Relaxed structures from a DFT study of CH3CH2CH adsorbed on Si/Ti-terminated C54-TiSi2(131) (axes a < b < c)

They can include metastable forms and reference structures, such as a clean host or a free molecule. Learned potentials proposed many of the starting structures, and made any amorphous part.

A slab (C3H6Si48Ti24), relaxed in rev-vdW-DF2 with the first 36 atoms held:
81
Lattice="11.2998 0 0 -0.3276 9.7828 0 0 0 25" pbc="T T F"
Ti 2.534 0.134 6.02
Si -0.004 1.211 6
Si 8.731 2.317 6.04
Ti 6.192 3.394 6.02
Si 3.653 4.472 6
Si 1.088 5.578 6.04
Ti 9.849 6.655 6.02
Si 7.311 7.733 6
Si 4.746 8.839 6.04
Si 6.667 0.95 6.575
Si 4.103 2.057 6.615
Ti 1.564 3.134 6.596
Si 10.325 4.211 6.575
Si 7.76 5.317 6.615
Ti 5.221 6.395 6.596
Si 2.682 7.472 6.575
Si 0.117 8.578 6.615
Ti 8.879 9.656 6.596
Si 4.083 0.167 8.302
Si 1.518 1.274 8.342
Ti 10.279 2.351 8.322
Si 7.74 3.428 8.302
Si 5.175 4.535 8.342
Ti 2.636 5.612 8.322
Si 0.098 6.689 8.302
Si 8.832 7.796 8.342
Ti 6.294 8.873 8.322
Si 8.189 1.013 8.918
Ti 5.651 2.09 8.898
Si 3.112 3.168 8.878
Si 0.547 4.274 8.918
Ti 9.308 5.351 8.898
Si 6.769 6.428 8.878
Si 4.204 7.535 8.918
Ti 1.666 8.612 8.898
Si 10.427 9.69 8.878
Si 0.51 2.392 10.627
Si 4.167 5.652 10.624
Si 7.831 8.902 10.611
Si 5.61 0.262 10.674
Ti 3.043 1.334 10.683
Si 9.258 3.519 10.678
Ti 6.697 4.592 10.685
Si 1.617 6.767 10.663
Ti 10.352 7.843 10.657
Ti 9.723 1.042 11.213
Si 7.229 2.156 11.177
Ti 2.079 4.295 11.231
Si 10.879 5.406 11.183
Ti 5.733 7.565 11.248
Si 3.233 8.672 11.175
Si 0.932 0.007 11.262
Si 4.601 3.266 11.282
Si 8.263 6.524 11.292
Si 0.632 7.795 12.815
Ti 7.186 0.3 12.869
Si 4.671 1.279 12.918
Ti 10.805 3.536 12.882
Si 8.342 4.534 12.914
Si 1.996 2.449 13.01
Si 5.669 5.699 12.966
Ti 3.133 6.852 12.95
Si 9.325 8.989 12.977
Si -0.024 1.058 13.499
Si 8.764 2.121 13.537
Ti 6.214 3.253 13.451
Si 3.625 4.317 13.498
Si 1.086 5.38 13.529
Ti 9.868 6.508 13.451
Si 7.351 7.575 13.508
Si 4.92 8.681 13.495
Ti 2.23 9.692 13.456
C 3.496 8.252 14.648
H 3.372 7.2 15.022
H 3.095 0.471 15.313
C 3.082 9.227 15.733
H 1.067 8.433 16.014
H 3.943 9.558 16.34
C 1.947 8.709 16.618
H 2.274 7.812 17.164
H 1.636 9.471 17.347

A slab (C3H6Si48Ti24), relaxed in rev-vdW-DF2 with the first 36 atoms held:
81
Lattice="11.2998 0 0 -0.3276 9.7828 0 0 0 25" pbc="T T F"
Ti 2.534 0.134 6.02
Si -0.004 1.211 6
Si 8.731 2.317 6.04
Ti 6.192 3.394 6.02
Si 3.653 4.472 6
Si 1.088 5.578 6.04
Ti 9.849 6.655 6.02
Si 7.311 7.733 6
Si 4.746 8.839 6.04
Si 6.667 0.95 6.575
Si 4.103 2.057 6.615
Ti 1.564 3.134 6.596
Si 10.325 4.211 6.575
Si 7.76 5.317 6.615
Ti 5.221 6.395 6.596
Si 2.682 7.472 6.575
Si 0.117 8.578 6.615
Ti 8.879 9.656 6.596
Si 4.083 0.167 8.302
Si 1.518 1.274 8.342
Ti 10.279 2.351 8.322
Si 7.74 3.428 8.302
Si 5.175 4.535 8.342
Ti 2.636 5.612 8.322
Si 0.098 6.689 8.302
Si 8.832 7.796 8.342
Ti 6.294 8.873 8.322
Si 8.189 1.013 8.918
Ti 5.651 2.09 8.898
Si 3.112 3.168 8.878
Si 0.547 4.274 8.918
Ti 9.308 5.351 8.898
Si 6.769 6.428 8.878
Si 4.204 7.535 8.918
Ti 1.666 8.612 8.898
Si 10.427 9.69 8.878
Si 0.51 2.392 10.627
Si 4.167 5.652 10.624
Si 7.83 8.902 10.611
Si 5.61 0.262 10.674
Ti 3.043 1.334 10.684
Si 9.258 3.519 10.678
Ti 6.697 4.592 10.685
Si 1.617 6.767 10.663
Ti 10.351 7.843 10.657
Ti 9.723 1.042 11.213
Si 7.229 2.156 11.177
Ti 2.079 4.295 11.23
Si 10.879 5.405 11.183
Ti 5.733 7.565 11.248
Si 3.233 8.672 11.175
Si 0.931 0.008 11.262
Si 4.601 3.266 11.282
Si 8.263 6.524 11.293
Si 0.632 7.795 12.814
Ti 7.185 0.3 12.869
Si 4.67 1.279 12.918
Ti 10.804 3.536 12.882
Si 8.342 4.534 12.913
Ti 3.132 6.852 12.95
Si 1.995 2.449 13.01
Si 5.669 5.699 12.966
Si 9.325 8.989 12.978
Si -0.024 1.057 13.499
Si 8.764 2.121 13.537
Ti 6.214 3.253 13.451
Si 3.625 4.317 13.497
Si 1.086 5.379 13.529
Ti 9.868 6.508 13.452
Si 7.35 7.575 13.508
Si 4.92 8.681 13.496
Ti 2.229 9.692 13.455
C 3.495 8.252 14.647
H 3.371 7.2 15.021
H 3.088 0.47 15.313
C 3.078 9.227 15.732
H 1.067 8.421 16.01
H 3.938 9.559 16.34
C 1.943 8.705 16.615
H 2.274 7.811 17.165
H 1.626 9.466 17.341

A slab (C3H6Si48Ti24), relaxed in rev-vdW-DF2 with the first 36 atoms held:
81
Lattice="11.2998 0 0 -0.3276 9.7828 0 0 0 25" pbc="T T F"
Ti 2.534 0.134 6.02
Si -0.004 1.211 6
Si 8.731 2.317 6.04
Ti 6.192 3.394 6.02
Si 3.653 4.472 6
Si 1.088 5.578 6.04
Ti 9.849 6.655 6.02
Si 7.311 7.733 6
Si 4.746 8.839 6.04
Si 6.667 0.95 6.575
Si 4.103 2.057 6.615
Ti 1.564 3.134 6.596
Si 10.325 4.211 6.575
Si 7.76 5.317 6.615
Ti 5.221 6.395 6.596
Si 2.682 7.472 6.575
Si 0.117 8.578 6.615
Ti 8.879 9.656 6.596
Si 4.083 0.167 8.302
Si 1.518 1.274 8.342
Ti 10.279 2.351 8.322
Si 7.74 3.428 8.302
Si 5.175 4.535 8.342
Ti 2.636 5.612 8.322
Si 0.098 6.689 8.302
Si 8.832 7.796 8.342
Ti 6.294 8.873 8.322
Si 8.189 1.013 8.918
Ti 5.651 2.09 8.898
Si 3.112 3.168 8.878
Si 0.547 4.274 8.918
Ti 9.308 5.351 8.898
Si 6.769 6.428 8.878
Si 4.204 7.535 8.918
Ti 1.666 8.612 8.898
Si 10.427 9.69 8.878
Si 0.51 2.392 10.627
Si 4.168 5.652 10.624
Si 7.831 8.902 10.61
Si 5.61 0.262 10.675
Ti 3.043 1.335 10.684
Si 9.258 3.519 10.678
Ti 6.697 4.592 10.685
Si 1.616 6.767 10.664
Ti 10.352 7.843 10.657
Ti 9.722 1.042 11.212
Si 7.229 2.156 11.177
Ti 2.079 4.295 11.23
Si 10.878 5.406 11.184
Ti 5.733 7.565 11.249
Si 3.234 8.672 11.173
Si 0.932 0.007 11.262
Si 4.603 3.265 11.281
Si 8.262 6.525 11.296
Si 0.633 7.795 12.821
Ti 7.185 0.299 12.867
Si 4.668 1.281 12.928
Ti 10.804 3.536 12.882
Si 8.343 4.534 12.914
Ti 3.134 6.85 12.945
Si 1.994 2.449 13.009
Si 5.67 5.698 12.966
Si 9.321 8.988 12.972
Si -0.026 1.056 13.495
Si 8.764 2.12 13.538
Ti 6.215 3.252 13.451
Si 3.626 4.316 13.495
Si 1.087 5.379 13.528
Ti 9.868 6.508 13.454
Si 7.351 7.576 13.514
Si 4.914 8.683 13.492
Ti 2.227 9.693 13.451
C 3.493 8.245 14.646
H 3.367 7.188 15.005
H 2.981 0.417 15.346
C 3.075 9.204 15.743
H 5.318 0.371 16.138
H 2.233 8.764 16.308
C 4.18 9.663 16.699
H 4.608 8.795 17.221
H 4.117 0.587 17.447

A slab (C3H6Si48Ti24), relaxed in rev-vdW-DF2 with the first 36 atoms held:
81
Lattice="11.2998 0 0 -0.3276 9.7828 0 0 0 25" pbc="T T F"
Ti 2.534 0.134 6.02
Si -0.004 1.211 6
Si 8.731 2.317 6.04
Ti 6.192 3.394 6.02
Si 3.653 4.472 6
Si 1.088 5.578 6.04
Ti 9.849 6.655 6.02
Si 7.311 7.733 6
Si 4.746 8.839 6.04
Si 6.667 0.95 6.575
Si 4.103 2.057 6.615
Ti 1.564 3.134 6.596
Si 10.325 4.211 6.575
Si 7.76 5.317 6.615
Ti 5.221 6.395 6.596
Si 2.682 7.472 6.575
Si 0.117 8.578 6.615
Ti 8.879 9.656 6.596
Si 4.083 0.167 8.302
Si 1.518 1.274 8.342
Ti 10.279 2.351 8.322
Si 7.74 3.428 8.302
Si 5.175 4.535 8.342
Ti 2.636 5.612 8.322
Si 0.098 6.689 8.302
Si 8.832 7.796 8.342
Ti 6.294 8.873 8.322
Si 8.189 1.013 8.918
Ti 5.651 2.09 8.898
Si 3.112 3.168 8.878
Si 0.547 4.274 8.918
Ti 9.308 5.351 8.898
Si 6.769 6.428 8.878
Si 4.204 7.535 8.918
Ti 1.666 8.612 8.898
Si 10.427 9.69 8.878
Si 0.517 2.393 10.623
Si 4.175 5.665 10.623
Si 7.826 8.911 10.627
Si 5.59 0.262 10.676
Ti 3.047 1.329 10.697
Si 9.261 3.518 10.68
Ti 6.699 4.592 10.688
Si 1.609 6.775 10.67
Ti 10.358 7.843 10.676
Ti 9.734 1.045 11.209
Si 7.224 2.147 11.174
Ti 2.09 4.308 11.211
Si 10.889 5.401 11.184
Si 8.296 6.492 11.209
Si 3.214 8.66 11.154
Si 0.936 0.007 11.284
Si 4.602 3.274 11.272
Ti 5.74 7.588 11.264
Ti 7.132 0.267 12.899
Si 4.671 1.294 12.906
Ti 10.787 3.539 12.893
Si 8.325 4.562 12.932
Ti 3.149 6.803 12.885
Si 0.693 7.807 12.899
Si 9.314 8.966 12.934
Si 1.965 2.478 12.975
Si 5.642 5.735 12.974
Ti 2.532 0.008 13.422
Ti 6.207 3.269 13.44
Ti 9.876 6.514 13.431
Si -0.034 1.056 13.495
Si 8.728 2.118 13.484
Si 3.626 4.31 13.476
Si 1.104 5.375 13.526
Si 7.342 7.51 13.535
Si 4.684 8.678 13.584
C 6.283 8.668 14.733
H 6.765 9.697 14.865
H 5.641 7.219 16.2
C 6.113 8.215 16.19
H 8.135 7.464 16.489
H 5.407 8.898 16.698
C 7.437 8.18 16.954
H 7.925 9.167 16.954
H 7.284 7.873 17.999

A slab (C3H6Si48Ti24), relaxed in rev-vdW-DF2 with the first 36 atoms held:
81
Lattice="11.2998 0 0 -0.3276 9.7828 0 0 0 25" pbc="T T F"
Ti 2.534 0.134 6.02
Si -0.004 1.211 6
Si 8.731 2.317 6.04
Ti 6.192 3.394 6.02
Si 3.653 4.472 6
Si 1.088 5.578 6.04
Ti 9.849 6.655 6.02
Si 7.311 7.733 6
Si 4.746 8.839 6.04
Si 6.667 0.95 6.575
Si 4.103 2.057 6.615
Ti 1.564 3.134 6.596
Si 10.325 4.211 6.575
Si 7.76 5.317 6.615
Ti 5.221 6.395 6.596
Si 2.682 7.472 6.575
Si 0.117 8.578 6.615
Ti 8.879 9.656 6.596
Si 4.083 0.167 8.302
Si 1.518 1.274 8.342
Ti 10.279 2.351 8.322
Si 7.74 3.428 8.302
Si 5.175 4.535 8.342
Ti 2.636 5.612 8.322
Si 0.098 6.689 8.302
Si 8.832 7.796 8.342
Ti 6.294 8.873 8.322
Si 8.189 1.013 8.918
Ti 5.651 2.09 8.898
Si 3.112 3.168 8.878
Si 0.547 4.274 8.918
Ti 9.308 5.351 8.898
Si 6.769 6.428 8.878
Si 4.204 7.535 8.918
Ti 1.666 8.612 8.898
Si 10.427 9.69 8.878
Si 0.527 2.402 10.623
Si 4.172 5.64 10.616
Si 7.832 8.911 10.622
Si 5.603 0.257 10.675
Ti 3.052 1.313 10.654
Si 9.264 3.524 10.695
Ti 6.717 4.585 10.665
Si 1.607 6.779 10.678
Ti 10.358 7.851 10.673
Si 0.953 0 11.247
Ti 9.738 1.044 11.19
Si 7.248 2.141 11.179
Si 10.878 5.411 11.187
Ti 5.742 7.566 11.204
Si 3.241 8.661 11.176
Si 4.62 3.25 11.289
Ti 2.097 4.305 11.294
Si 8.268 6.516 11.277
Ti 7.14 0.285 12.891
Si 4.681 1.264 12.891
Ti 10.816 3.543 12.899
Si 5.613 5.723 12.915
Ti 3.144 6.813 12.88
Si 0.682 7.824 12.906
Si 2.029 2.416 12.957
Si 8.351 4.545 12.953
Si 9.293 9.004 12.951
Ti 9.847 6.54 13.45
Ti 2.224 9.773 13.435
Si 11.251 1.05 13.454
Si 8.768 2.109 13.526
Ti 6.204 3.242 13.476
Si 1.022 5.454 13.525
Si 7.26 7.553 13.472
Si 4.765 8.624 13.541
Si 3.604 4.415 13.678
C 4.556 3.375 14.92
H 6.634 4.124 15.218
H 4.003 2.528 15.333
C 5.655 3.905 15.803
H 5.124 6.024 15.859
H 5.96 3.118 16.514
C 5.401 5.218 16.555
H 6.296 5.535 17.11
H 4.573 5.079 17.264
